Relaxed point defects in TiS2Se3In3 (P3)

Each is one defect in a periodic cell, named by the atoms that it adds and removes. Nearby atoms may have rearranged, and its site needn't be the most stable one. Unless it was free, the lattice is the bulk crystal's, which may come from another functional.

Ti in place of one In atom (In35S24Se36Ti13, charge +1), loosely relaxed in r2SCAN+rVV10:
108
Lattice="10.3491 5.9751 0 0 11.9501 0 0 0 23.2539" pbc="T T T"
Ti 0.005 0.016 0.018
Ti 1.73 3.003 0.014
Ti 6.833 5.864 0.026
Ti 3.457 5.991 0.034
Ti 1.663 8.858 0.014
Ti 8.563 8.855 0.031
Ti 5.181 8.977 0.028
Ti 3.379 11.844 0.004
Ti 10.284 11.846 0.029
Ti 6.902 11.962 0.021
Ti 5.109 14.822 0.015
Ti 8.631 14.952 0.008
S 1.674 4.922 1.418
S 5.148 4.941 1.418
S 3.409 7.911 1.419
S 6.873 7.942 1.433
S 10.314 7.906 1.417
S 1.699 10.926 1.408
S 5.122 10.906 1.41
S 8.595 10.926 1.419
S 3.425 13.915 1.418
S 6.861 13.884 1.408
S 10.324 13.924 1.422
S 8.579 16.871 1.409
Se 9.196 11.946 4.745
Se 2.306 3.937 4.78
Se 5.743 5.972 4.759
Se 9.183 7.932 4.781
Se 2.283 7.952 4.783
Se 5.737 9.925 4.78
Se 2.297 11.943 4.76
Se 5.71 13.919 4.779
Se 9.205 15.912 4.78
In 3.444 5.952 6.043
In 10.336 9.947 6.027
In 6.898 11.932 6.033
In 6.886 15.92 6.03
In 6.891 7.946 6.074
In 3.431 9.957 6.058
In 0.014 11.93 6.065
In 3.43 13.905 6.1
In 10.337 13.919 6.068
In 3.438 5.952 8.827
In 10.332 9.944 8.807
In 6.894 11.931 8.814
In 10.332 13.917 8.843
In 6.885 15.917 8.813
In 6.891 7.948 8.854
In 3.437 9.943 8.858
In 3.434 13.919 8.891
In 10.343 17.908 8.863
Se 2.268 3.971 10.129
Se 5.735 5.948 10.119
Se 2.286 7.942 10.127
Se 9.2 7.959 10.132
Se 5.742 9.952 10.129
Se 9.184 11.922 10.12
Se 5.754 13.918 10.124
Se 9.18 15.913 10.124
Se 2.285 11.922 10.24
Se 4.606 4.07 13.101
Se 1.149 6.025 13.128
Se 8.043 6.042 13.103
Se 4.591 8.044 13.11
Se 8.065 10.027 13.107
Se 8.044 14.008 13.131
Se 4.656 12.031 13.244
Se 1.153 2.09 13.295
Se 1.084 9.925 13.253
Ti 2.288 11.965 13.577
In 5.749 6.061 14.419
In 9.198 12.017 14.435
In 2.394 4.161 14.511
In 2.37 7.913 14.507
In 9.067 8.025 14.49
In 5.818 9.923 14.482
In 5.788 14.133 14.489
In 9.05 16.017 14.511
In 2.301 11.973 16.515
In 5.749 6.057 17.222
In 9.198 12.025 17.223
In 2.326 4.067 17.288
In 2.301 8.009 17.287
In 9.184 8.051 17.268
In 5.771 10.026 17.263
In 5.752 14.043 17.266
In 9.162 16.002 17.285
Se 1.254 1.89 18.221
Se 4.422 12.03 18.24
Se 1.213 10.152 18.269
Se 8.026 6.056 18.541
Se 4.61 8.036 18.536
Se 8.065 10.049 18.548
Se 4.625 4.083 18.56
Se 1.122 6.027 18.558
Se 8.044 13.989 18.553
S 3.414 3.915 21.88
S 1.724 6.942 21.885
S 5.149 6.895 21.885
S 8.618 6.949 21.885
S 3.445 9.924 21.863
S 6.864 9.885 21.885
S 10.338 9.929 21.869
S 1.696 12.876 21.865
S 5.173 12.918 21.86
S 8.602 12.868 21.877
S 6.892 15.905 21.863
S 10.318 15.863 21.862

Ti in place of one In atom (In35S24Se36Ti13, charge +3), relaxed in r2SCAN+rVV10:
108
Lattice="10.3491 5.9751 0 0 11.9501 0 0 0 23.2539" pbc="T T T"
Ti 1.733 2.98 0.001
Ti 3.465 5.973 0.008
Ti 8.562 8.846 0.004
Ti 5.181 8.957 0.006
Ti 10.302 11.825 -0.001
Ti 6.913 11.948 0.008
Ti 5.114 14.822 0.009
S 1.68 4.909 1.393
S 5.157 4.932 1.395
S 3.417 7.896 1.393
S 6.88 7.928 1.404
S 10.32 7.889 1.39
S 1.699 10.907 1.383
S 5.126 10.888 1.391
S 8.604 10.905 1.393
S 3.429 13.901 1.402
S 6.874 13.87 1.391
S 10.33 13.906 1.396
S 8.585 16.858 1.383
Se 2.261 3.977 4.768
Se 5.711 5.994 4.775
Se 2.238 7.977 4.778
Se 9.143 7.961 4.808
Se 5.719 9.94 4.785
Se 2.256 11.968 4.771
Se 9.158 11.971 4.753
Se 5.692 13.95 4.77
Se 9.167 15.939 4.813
In 3.403 1.999 6.043
In 6.844 3.995 6.048
In 3.405 5.982 6.031
In 3.405 9.974 6.014
In 10.302 9.981 6.032
In 6.862 11.959 6.03
In 10.326 5.985 6.059
In 6.85 7.963 6.097
In 10.302 13.935 6.077
In 3.463 2.11 8.835
In 6.841 3.986 8.84
In 3.401 5.978 8.817
In 3.464 9.858 8.814
In 10.295 9.98 8.814
In 6.859 11.953 8.808
In 10.233 5.987 8.869
In 6.853 7.965 8.882
In 10.298 13.931 8.852
Se 5.681 5.967 10.143
Se 9.138 11.946 10.139
Se 2.235 4.002 10.151
Se 2.255 7.962 10.152
Se 9.169 7.993 10.169
Se 5.703 9.987 10.162
Se 2.33 11.955 10.217
Se 5.713 13.922 10.159
Se 9.148 15.927 10.154
Ti 2.188 11.983 12.722
Se 7.945 6.039 13.04
Se 4.606 3.969 13.097
Se 1.079 6.012 13.074
Se 4.599 8.069 13.098
Se 1.025 9.96 13.122
Se 7.894 10.108 13.123
Se 7.9 13.942 13.148
Se 1.055 2.037 13.234
In 2.353 4.139 14.409
In 5.683 6.023 14.415
In 2.331 7.924 14.391
In 8.954 8.04 14.38
In 8.992 16.01 14.386
Se 3.953 11.997 14.471
In 9.159 12.015 14.455
In 5.769 9.83 14.657
In 5.771 14.187 14.684
In 2.715 11.996 17.032
In 9.255 8.015 17.14
In 9.27 16.031 17.146
In 2.446 4.097 17.19
In 5.819 6.034 17.228
In 2.433 7.963 17.173
In 9.289 12.008 17.236
In 5.962 9.926 17.429
In 5.956 14.098 17.464
Se 1.336 1.932 18.157
Se 1.341 10.118 18.183
Se 1.251 6.028 18.495
Se 8.143 6.038 18.464
Se 4.66 4.105 18.606
Se 4.653 7.979 18.575
Se 8.29 9.972 18.601
Se 4.8 11.997 18.563
Se 8.303 14.056 18.592
S 3.45 9.913 21.838
S 10.348 9.912 21.841
S 1.704 12.863 21.841
S 10.325 15.845 21.833
S 6.897 15.888 21.838
S 3.423 3.898 21.862
S 1.728 6.925 21.856
S 5.154 6.883 21.86
S 8.621 6.933 21.853
S 6.869 9.872 21.856
S 5.176 12.906 21.859
S 8.603 12.852 21.855
Ti 1.663 8.843 23.246
Ti 3.393 11.825 23.248
Ti 0.013 11.952 23.243
Ti 8.637 14.933 23.244
Ti 6.852 5.85 23.251

Ti in place of one In atom (In35S24Se36Ti13, charge +2, atomic moments summing to 0.9 μB), relaxed in r2SCAN+rVV10:
108
Lattice="10.3491 5.9751 0 0 11.9501 0 0 0 23.2539" pbc="T T T"
Ti 1.734 2.981 0.004
Ti 6.852 5.849 0.001
Ti 3.466 5.974 0.01
Ti 8.562 8.844 0.007
Ti 5.183 8.957 0.009
Ti 3.395 11.824 -0.002
Ti 10.301 11.824 0.001
Ti 6.914 11.949 0.012
Ti 5.114 14.82 0.015
S 1.68 4.91 1.396
S 5.157 4.932 1.401
S 3.418 7.896 1.396
S 6.881 7.927 1.41
S 10.321 7.888 1.395
S 1.7 10.906 1.389
S 5.127 10.887 1.396
S 8.606 10.905 1.399
S 3.428 13.9 1.41
S 6.877 13.871 1.399
S 10.331 13.906 1.4
S 8.586 16.858 1.388
Se 2.254 3.977 4.761
Se 5.713 5.993 4.774
Se 2.235 7.969 4.766
Se 9.141 7.957 4.799
Se 5.719 9.938 4.774
Se 2.252 11.967 4.778
Se 9.159 11.971 4.761
Se 5.693 13.944 4.762
Se 9.163 15.933 4.805
In 3.405 2.003 6.044
In 6.842 3.988 6.049
In 3.404 5.979 6.031
In 3.405 9.962 6.011
In 10.3 9.972 6.037
In 6.856 11.955 6.033
In 10.315 5.98 6.069
In 6.851 7.965 6.096
In 10.305 13.94 6.083
In 3.46 2.1 8.82
In 6.844 3.979 8.837
In 3.398 5.975 8.811
In 3.467 9.857 8.794
In 10.301 9.973 8.818
In 6.854 11.954 8.81
In 10.224 5.984 8.858
In 6.852 7.964 8.879
In 10.302 13.934 8.857
Se 2.245 3.998 10.138
Se 5.68 5.962 10.127
Se 2.264 7.96 10.136
Se 5.7 9.984 10.149
Se 2.306 11.946 10.097
Se 9.138 11.943 10.127
Se 5.706 13.922 10.149
Se 9.139 15.924 10.145
Se 9.16 7.992 10.157
Ti 2.159 11.995 12.67
Se 4.624 3.976 13.127
Se 1.085 6.015 13.09
Se 7.968 6.046 13.056
Se 4.61 8.066 13.127
Se 1.018 9.899 13.128
Se 1.04 2.119 13.242
Se 7.88 10.114 13.151
Se 7.883 13.931 13.171
In 2.342 4.123 14.404
In 5.711 6.027 14.428
In 2.313 7.951 14.381
In 9.002 8.052 14.382
In 9.031 16 14.371
Se 3.914 12.006 14.504
In 9.168 12.015 14.461
In 5.742 9.869 14.67
In 5.745 14.149 14.699
In 2.72 12.001 16.999
In 9.261 8.02 17.14
In 9.268 16.03 17.129
In 2.453 4.109 17.174
In 5.829 6.038 17.236
In 2.436 7.961 17.153
In 9.295 12.009 17.241
In 5.958 9.938 17.432
In 5.954 14.092 17.467
Se 1.348 1.941 18.159
Se 1.345 10.12 18.17
Se 1.255 6.032 18.499
Se 8.154 6.037 18.472
Se 4.665 4.11 18.609
Se 4.651 7.983 18.575
Se 8.289 9.978 18.607
Se 4.793 12 18.577
Se 8.305 14.057 18.593
S 0 3.936 21.847
S 3.451 9.913 21.843
S 1.706 12.862 21.847
S 10.326 15.845 21.838
S 6.897 15.887 21.845
S 3.425 3.896 21.869
S 1.729 6.924 21.861
S 5.156 6.882 21.865
S 8.623 6.932 21.859
S 6.871 9.872 21.862
S 5.177 12.907 21.869
S 8.603 12.852 21.861
Ti 1.664 8.843 23.248
Ti 0.015 11.952 23.247
Ti 8.638 14.934 23.248

Ti in place of one Se atom (In36S24Se35Ti13, charge +2, atomic moments summing to 1.6 μB), relaxed in r2SCAN+rVV10:
108
Lattice="10.3491 5.9751 0 0 11.9501 0 0 0 23.2539" pbc="T T T"
Ti 0.049 0.076 0.005
Ti 1.775 3.059 0.004
Ti 6.892 5.942 0.009
Ti 3.501 6.05 0.006
Ti 1.71 8.932 0.002
Ti 8.611 8.934 0.007
Ti 5.225 9.032 0
Ti 3.44 11.915 -0.001
Ti 6.95 12.026 -0.001
Ti 5.162 14.913 0.015
Ti 8.674 15.009 0.002
S 0.01 1.999 1.406
S 3.469 2.032 1.416
S 1.721 4.993 1.397
S 5.195 5.017 1.408
S 8.625 4.989 1.405
S 0.022 8.006 1.409
S 3.462 7.976 1.399
S 6.921 8.009 1.413
S 1.745 10.985 1.394
S 5.173 10.967 1.398
S 8.645 10.988 1.393
S 6.916 13.948 1.401
Se 2.268 3.924 4.736
Se 2.246 7.875 4.737
Se 5.746 9.848 4.735
Se 2.25 11.893 4.743
Se 9.199 11.892 4.738
Se 5.712 13.879 4.731
Se 5.749 5.906 4.841
Se 9.154 7.879 4.825
Se 9.162 15.866 4.837
In 3.42 9.88 5.952
In 10.329 9.902 6.047
In 6.88 11.877 5.957
In 3.413 13.885 5.987
In 3.411 5.909 6.054
In 6.866 7.918 6.117
In 10.328 13.862 6.078
In 6.851 15.824 6.094
In 10.343 17.857 6.095
In 3.396 9.829 8.748
In 3.387 1.988 8.774
In 3.406 5.913 8.847
In 10.332 9.905 8.843
In 6.945 11.877 8.754
In 6.915 7.84 8.932
In 10.331 13.863 8.862
In 6.906 15.92 8.918
In 10.256 17.859 8.918
Se 2.276 3.916 10.164
Se 5.685 5.903 10.223
Se 2.285 7.914 10.162
Se 9.202 7.934 10.228
Se 5.676 9.971 10.158
Se 2.374 11.875 10.161
Se 9.161 11.878 10.161
Se 5.676 13.78 10.178
Se 9.189 15.838 10.228
Ti 4.575 11.884 11.717
Se 1.151 6.018 13.091
Se 8.051 6.021 13.093
Se 1.205 1.991 13.167
Se 4.614 3.95 13.16
Se 4.598 8.099 13.16
Se 1.226 10.041 13.164
Se 7.986 10.029 13.167
Se 7.98 13.955 13.159
In 2.291 4.044 14.423
In 5.766 6.026 14.408
In 2.289 7.984 14.44
In 9.193 7.996 14.421
In 5.637 10.208 14.423
In 2.542 11.995 14.412
In 9.222 11.991 14.426
In 5.636 13.779 14.403
In 9.196 15.995 14.409
In 2.293 4.065 17.206
In 5.76 6.039 17.201
In 2.295 8.002 17.22
In 9.198 8.015 17.211
In 5.726 10.072 17.241
In 2.372 12.012 17.231
In 9.233 12.016 17.208
In 5.73 13.949 17.223
In 9.2 16.006 17.2
Se 1.16 2.045 18.47
Se 4.612 4.033 18.466
Se 1.154 6.026 18.54
Se 8.048 6.028 18.505
Se 4.606 8.035 18.478
Se 1.165 10.024 18.467
Se 8.055 10.021 18.471
Se 8.046 14.003 18.471
Se 4.605 12.009 18.61
S 0.04 4.015 21.851
S 3.469 3.98 21.868
S 6.937 4.021 21.859
S 1.768 7.009 21.865
S 5.197 6.966 21.863
S 8.664 7.008 21.868
S 0.015 9.956 21.862
S 3.489 9.993 21.852
S 6.916 9.954 21.862
S 1.744 12.944 21.863
S 8.645 12.944 21.857
S 5.215 12.991 21.875
Ti 10.341 11.916 23.25

Ti in place of one Se atom (In36S24Se35Ti13, charge +4), relaxed in r2SCAN+rVV10:
108
Lattice="10.3491 5.9751 0 0 11.9501 0 0 0 23.2539" pbc="T T T"
Ti 0.052 0.095 0.068
Ti 1.782 3.075 0.069
Ti 6.899 5.958 0.069
Ti 3.505 6.067 0.077
Ti 1.718 8.945 0.064
Ti 5.232 9.046 0.063
Ti 8.618 8.95 0.07
Ti 3.445 11.934 0.063
Ti 10.347 11.935 0.061
Ti 6.958 12.042 0.072
Ti 5.167 14.929 0.072
Ti 8.684 15.027 0.061
S 0.022 2.015 1.472
S 3.48 2.047 1.481
S 1.729 5.011 1.467
S 5.202 5.028 1.471
S 8.632 5.008 1.468
S 0.031 8.023 1.475
S 3.473 7.994 1.468
S 6.93 8.024 1.479
S 1.75 10.999 1.458
S 5.18 10.985 1.465
S 8.653 11.001 1.462
S 6.925 13.967 1.467
Se 2.257 3.895 4.733
Se 2.223 7.834 4.722
Se 5.74 9.831 4.689
Se 2.255 11.888 4.673
Se 9.201 11.875 4.731
Se 5.689 13.86 4.661
Se 5.708 5.904 4.787
Se 9.15 7.882 4.769
Se 9.179 15.81 4.786
In 3.402 9.861 5.846
In 6.865 11.873 5.869
In 3.414 13.856 5.934
In 3.394 5.879 6.041
In 6.862 7.895 6.035
In 10.319 9.88 6.031
In 6.842 15.814 5.952
In 10.336 17.839 5.964
In 10.324 13.83 6.093
In 3.353 2.01 8.732
In 3.329 9.735 8.651
In 6.994 11.875 8.677
In 3.401 5.887 8.823
In 10.178 5.889 8.781
In 6.946 7.752 8.838
In 10.316 9.884 8.813
In 6.918 15.942 8.77
In 10.321 13.83 8.866
Se 2.258 3.9 10.145
Se 5.646 9.953 10.091
Se 5.701 5.861 10.165
Se 2.278 7.88 10.155
Se 9.196 7.887 10.175
Se 2.373 11.827 10.165
Se 9.144 11.847 10.153
Se 5.656 13.731 10.23
Se 9.155 15.84 10.155
Ti 4.555 11.822 11.264
Se 1.216 2.019 13.134
Se 4.61 3.985 13.128
Se 1.14 6.045 13.058
Se 8.047 6.034 13.061
Se 4.6 8.12 13.146
Se 1.232 10.05 13.144
Se 7.983 13.964 13.133
Se 7.959 10.046 13.163
In 2.289 4.081 14.398
In 5.781 6.029 14.403
In 2.284 7.991 14.441
In 9.202 7.992 14.397
In 2.544 12.025 14.397
In 9.223 12.01 14.42
In 5.632 13.826 14.402
In 9.186 16.016 14.399
In 5.713 10.059 14.566
In 2.294 4.087 17.18
In 5.776 6.051 17.195
In 2.293 8.021 17.222
In 9.211 8.026 17.187
In 2.374 12.019 17.243
In 9.245 12.015 17.205
In 5.735 13.955 17.25
In 9.208 16.017 17.187
In 5.73 10.086 17.398
Se 1.168 2.06 18.44
Se 4.611 4.049 18.439
Se 1.162 6.041 18.528
Se 8.066 6.045 18.482
Se 4.598 8.013 18.502
Se 1.161 10.041 18.461
Se 8.094 10.017 18.489
Se 8.062 14.011 18.451
Se 4.584 12.049 18.649
S 1.751 1.013 21.93
S 0.046 4.032 21.923
S 3.474 3.998 21.935
S 6.943 4.034 21.925
S 1.775 7.022 21.931
S 5.202 6.983 21.934
S 8.669 7.024 21.932
S 0.025 9.973 21.928
S 3.497 10.009 21.921
S 6.924 9.972 21.931
S 5.223 13.002 21.94
S 8.651 12.96 21.927

Ti in place of one Se atom (In36S24Se35Ti13, charge +3, atomic moments summing to 1 μB), loosely relaxed in r2SCAN+rVV10:
108
Lattice="10.3491 5.9751 0 0 11.9501 0 0 0 23.2539" pbc="T T T"
Ti 0.047 0.077 0.011
Ti 1.772 3.06 0.02
Ti 6.897 5.95 0.014
Ti 3.501 6.051 0.016
Ti 1.715 8.938 0.01
Ti 8.615 8.941 0.018
Ti 5.226 9.032 0.004
Ti 3.442 11.922 0.004
Ti 10.347 11.923 0.012
Ti 6.954 12.021 0.012
Ti 5.166 14.921 0.026
Ti 8.678 15.01 0.011
S 0.012 2 1.416
S 3.473 2.031 1.423
S 1.725 4.997 1.412
S 5.198 5.018 1.412
S 8.628 4.993 1.411
S 0.026 8.012 1.42
S 3.468 7.981 1.406
S 6.922 8.01 1.42
S 1.747 10.987 1.397
S 5.174 10.969 1.401
S 8.647 10.989 1.405
S 6.918 13.951 1.408
Se 2.251 3.909 4.719
Se 2.234 7.854 4.711
Se 5.74 9.837 4.706
Se 2.24 11.888 4.714
Se 9.193 11.87 4.722
Se 5.692 13.851 4.697
Se 5.734 5.891 4.812
Se 9.143 7.868 4.8
Se 9.157 15.837 4.8
In 3.409 9.869 5.895
In 6.873 11.864 5.93
In 3.398 5.891 6.028
In 10.318 9.881 6.036
In 3.402 13.875 5.964
In 6.841 15.799 6.036
In 10.328 17.836 6.046
In 6.853 7.902 6.079
In 10.32 13.84 6.056
In 3.37 9.792 8.694
In 6.934 11.856 8.726
In 3.362 1.974 8.752
In 3.395 5.887 8.819
In 10.316 9.881 8.831
In 10.321 13.835 8.839
In 6.912 7.785 8.885
In 6.896 15.897 8.861
In 10.206 17.83 8.865
Se 2.263 3.898 10.149
Se 2.278 7.895 10.135
Se 5.666 9.931 10.114
Se 2.334 11.847 10.122
Se 9.144 11.859 10.142
Se 5.677 5.863 10.188
Se 9.186 7.902 10.203
Se 5.653 13.748 10.174
Se 9.162 15.81 10.193
Ti 4.533 11.822 11.538
Se 1.141 5.997 13.106
Se 8.057 6.03 13.113
Se 1.239 1.981 13.187
Se 4.632 3.97 13.198
Se 4.584 8.087 13.173
Se 1.226 10.024 13.178
Se 7.967 10.05 13.178
Se 7.984 13.976 13.199
In 5.78 6.072 14.441
In 9.205 8.016 14.413
In 5.576 10.26 14.367
In 2.639 11.966 14.351
In 9.229 16.028 14.441
In 2.296 4.04 14.453
In 2.278 7.963 14.457
In 9.217 11.988 14.456
In 5.81 14.089 14.66
In 2.299 4.083 17.24
In 5.767 6.064 17.239
In 2.295 8 17.238
In 9.207 8.035 17.211
In 5.74 10.089 17.205
In 2.379 12.025 17.191
In 9.244 12.027 17.241
In 9.215 16.022 17.239
In 5.758 14.013 17.471
Se 1.175 2.039 18.458
Se 8.061 6.052 18.517
Se 4.615 8.076 18.474
Se 1.194 10.05 18.461
Se 8.046 10.03 18.468
Se 4.588 4.116 18.566
Se 1.159 6.037 18.575
Se 4.595 11.992 18.615
Se 8.123 14.021 18.566
S 0.043 4.02 21.865
S 3.468 3.982 21.882
S 6.939 4.022 21.867
S 1.769 7.01 21.877
S 5.197 6.969 21.867
S 8.666 7.013 21.875
S 0.018 9.958 21.866
S 3.491 9.997 21.856
S 6.922 9.958 21.869
S 8.649 12.944 21.872
S 1.745 12.951 21.87
S 5.219 12.992 21.879

Ti in place of one S atom (In36S23Se36Ti13, charge +2), relaxed in r2SCAN+rVV10:
108
Lattice="10.3491 5.9751 0 0 11.9501 0 0 0 23.2539" pbc="T T T"
Ti 4.826 3.597 0.002
Ti 1.533 3.452 0.09
Ti 7.861 9.394 0.131
Ti 9.867 12.901 0.165
S 1.185 5.548 1.239
S 9.883 8.706 1.236
S 4.624 5.581 1.301
S 8.204 11.521 1.293
S 6.411 14.533 1.327
S 3.072 2.522 1.426
S 8.13 5.628 1.367
S 2.934 8.612 1.371
S 1.226 11.599 1.372
S 4.694 11.568 1.357
S 6.302 8.512 1.468
S 9.856 14.709 1.485
Se 2.407 3.723 4.684
Se 5.862 5.709 4.659
Se 2.403 7.687 4.692
Se 9.31 7.689 4.66
Se 5.854 9.702 4.689
Se 2.419 11.685 4.676
Se 9.32 11.69 4.675
Se 5.857 13.665 4.676
Se 9.31 15.675 4.71
In 0.101 3.712 5.961
In 3.574 5.706 5.974
In 0.109 7.698 5.999
In 7.014 7.7 5.964
In 3.553 9.692 5.973
In 0.123 11.699 5.982
In 7.024 11.688 5.973
In 3.56 13.679 5.976
In 6.996 15.67 5.967
In 0.106 3.7 8.752
In 3.57 5.697 8.763
In 0.115 7.686 8.79
In 7.015 7.683 8.759
In 3.568 9.681 8.761
In 0.115 11.676 8.772
In 7.018 11.669 8.763
In 3.566 13.658 8.769
In 7.013 15.656 8.758
Se 2.41 3.701 10.048
Se 5.867 5.692 10.059
Se 2.426 7.687 10.061
Se 9.311 7.687 10.06
Se 5.869 9.673 10.052
Se 2.417 11.665 10.062
Se 9.312 11.658 10.064
Se 5.87 13.659 10.052
Se 9.309 15.658 10.064
Se 1.403 1.676 13.221
Se 4.915 3.671 13.174
Se 1.388 5.727 13.157
Se 1.412 9.673 13.21
Se 4.903 11.623 13.22
Se 8.307 5.699 13.312
Se 4.884 7.636 13.29
Se 8.341 9.63 13.254
Se 8.308 13.656 13.256
In 2.579 3.728 14.334
In 2.548 7.682 14.495
In 6.045 9.645 14.529
In 2.597 11.646 14.465
In 9.47 11.651 14.498
In 6.001 13.633 14.512
In 9.484 15.639 14.53
In 5.999 5.623 14.561
In 9.499 7.673 14.573
In 2.578 3.816 17.104
In 2.667 11.547 17.249
In 2.543 7.699 17.286
In 6.085 9.631 17.316
In 9.463 11.646 17.283
In 6.01 13.59 17.303
In 9.483 15.66 17.309
In 6.034 5.679 17.372
In 9.399 7.688 17.384
Se 1.573 1.744 18.479
Se 1.419 5.675 18.579
Se 4.852 7.665 18.583
Se 1.422 9.683 18.628
Se 4.906 11.596 18.63
Se 8.316 13.65 18.566
Se 4.75 3.603 18.653
Se 8.322 5.662 18.684
Se 8.351 9.69 18.695
Ti 3.011 2.567 20.62
S 2.958 4.577 21.73
S 2.971 10.595 21.738
S 4.802 13.546 21.696
S 1.229 1.628 21.791
S 6.452 4.62 21.759
S 1.17 7.634 21.838
S 4.646 7.603 21.849
S 8.092 7.65 21.84
S 6.457 10.52 21.826
S 9.871 16.614 21.782
S 8.248 13.57 21.896
Ti 3.054 12.527 23.149
Ti 6.329 6.518 23.187
Ti 9.865 6.639 23.226
Ti 2.867 6.74 23.217
Ti 4.594 9.601 23.204
Ti 1.236 9.754 23.215
Ti 6.513 12.464 23.22
Ti 8.154 15.671 23.2

Se in place of one In atom (In35S24Se37Ti12, charge +1), relaxed in r2SCAN+rVV10:
108
Lattice="10.3491 5.9751 0 0 11.9501 0 0 0 23.2539" pbc="T T T"
Ti 0.002 0.001 0
Ti 1.729 2.989 0.003
Ti 3.453 5.975 0.017
Ti 6.893 5.969 0.006
Ti 1.726 8.953 -0.002
Ti 5.178 8.965 0.008
Ti 8.624 8.953 0.009
Ti 6.901 11.95 0.007
Ti 10.345 11.944 0.009
S 0.003 1.986 1.391
S 1.716 4.977 1.396
S 5.173 4.968 1.394
S 8.62 4.977 1.386
S 3.448 7.968 1.394
S 6.896 7.965 1.407
S 1.72 10.95 1.383
S 8.618 10.949 1.395
S 5.163 10.96 1.389
S 3.448 13.938 1.396
S 6.899 13.941 1.385
S 10.346 13.946 1.401
Se 2.31 3.961 4.721
Se 5.752 5.989 4.73
Se 2.287 7.954 4.723
Se 9.178 7.955 4.725
Se 5.759 9.937 4.725
Se 2.303 11.955 4.714
Se 9.203 11.961 4.716
Se 5.728 13.932 4.717
Se 9.204 15.918 4.72
In 3.447 5.965 6.005
In -0.001 7.966 6.025
In 6.899 7.965 6.045
In 3.448 9.956 5.991
In 10.347 9.955 5.984
In 0.002 11.946 5.999
In 6.898 11.948 5.994
In 3.446 13.93 6.031
In 6.894 15.928 5.989
In 3.444 5.964 8.79
In 6.9 7.962 8.828
In 3.443 9.949 8.779
In 10.347 9.95 8.769
In 0.002 11.939 8.785
In 6.897 11.945 8.776
In 3.439 13.918 8.811
In 10.345 13.933 8.8
In 6.893 15.925 8.775
Se 2.287 3.968 10.083
Se 5.741 5.955 10.085
Se 2.298 7.956 10.083
Se 9.217 7.958 10.09
Se 5.737 9.965 10.087
Se 2.29 11.921 10.109
Se 9.193 11.931 10.073
Se 5.748 13.929 10.08
Se 9.19 15.927 10.078
Se 4.622 4.028 13.148
Se 1.138 5.927 13.139
Se 8.047 5.977 13.133
Se 4.58 8.008 13.133
Se 8.079 9.963 13.131
Se 8.032 13.918 13.136
Se 0.987 9.771 13.218
Se 4.746 12.06 13.24
Se 1.176 2.071 13.252
Se 2.318 11.93 14.092
In 5.751 6.032 14.445
In 2.388 4.082 14.525
In 2.311 7.877 14.47
In 9.124 7.956 14.476
In 5.803 9.921 14.461
In 9.201 11.961 14.459
In 5.818 14.089 14.535
In 9.068 15.918 14.499
In 2.305 11.962 16.98
In 5.748 6.004 17.249
In 2.327 7.908 17.238
In 9.141 7.98 17.245
In 5.794 9.928 17.232
In 9.201 11.966 17.249
In 2.349 4.055 17.287
In 5.786 14.035 17.293
In 9.113 15.943 17.261
Se 1.186 1.941 18.341
Se 1.178 10.02 18.326
Se 4.535 11.964 18.34
Se 4.621 4.032 18.603
Se 1.13 5.982 18.583
Se 8.035 5.994 18.569
Se 4.599 7.994 18.553
Se 8.063 9.978 18.561
Se 8.061 13.936 18.598
S 3.459 9.953 21.849
S 5.186 12.949 21.849
S 6.906 15.932 21.849
S 10.347 15.924 21.849
S 0.004 3.981 21.854
S 3.442 3.978 21.869
S 1.737 6.973 21.87
S 5.182 6.955 21.87
S 8.632 6.979 21.867
S 6.893 9.949 21.869
S 1.732 12.935 21.854
S 8.637 12.927 21.868
Ti 3.442 11.944 23.246
Ti 5.175 14.926 23.25
Ti 8.63 14.941 23.251
